Relaxed crystal structures

Rb2HgS2 (I4/mmm), relaxed in r2SCAN+rVV10:
{"group": "I4/mmm", "cell": {"a": 4.748, "c": 16.332}, "sites": [["Rb", "4e", 0, 0, 0.3417], ["Hg", "2a", 0, 0, 0], ["S", "4e", 0, 0, 0.141]]}

Li2PdS2 (Immm), relaxed in r2SCAN+rVV10:
{"group": "Immm", "cell": {"a": 4.614, "b": 3.534, "c": 11.08}, "sites": [["Li", "4i", 0, 0, 0.3046], ["Pd", "2a", 0, 0, 0], ["S", "4j", 0, 0.5, 0.1399]]}

Na2PdS2 (Immm), relaxed in r2SCAN+rVV10:
{"group": "Immm", "cell": {"a": 8.274, "b": 6.674, "c": 3.503}, "sites": [["Na", "4f", 0.3033, 0, 0.5], ["Pd", "2a", 0, 0, 0], ["S", "4h", 0, 0.2369, 0.5]]}

Na2PtS2 (Immm), relaxed in r2SCAN+rVV10:
{"group": "Immm", "cell": {"a": 8.338, "b": 6.658, "c": 3.516}, "sites": [["Na", "4f", 0.3007, 0, 0.5], ["Pt", "2a", 0, 0, 0], ["S", "4h", 0, 0.2353, 0.5]]}

Na2PdS2 (C2/m), relaxed in r2SCAN+rVV10:
{"group": "C2/m", "cell": {"a": 10.078, "b": 3.572, "c": 5.755, "beta": 103.52}, "sites": [["Na", "4i", 0.3391, 0, 0.2729], ["Pd", "2a", 0, 0, 0], ["S", "4i", 0.6182, 0, 0.2278]]}

Na2PtS2 (C2/m), relaxed in r2SCAN+rVV10:
{"group": "C2/m", "cell": {"a": 10.131, "b": 3.574, "c": 5.753, "beta": 104.48}, "sites": [["Na", "4i", 0.3393, 0, 0.2678], ["Pt", "2a", 0, 0, 0], ["S", "4i", 0.6173, 0, 0.2302]]}
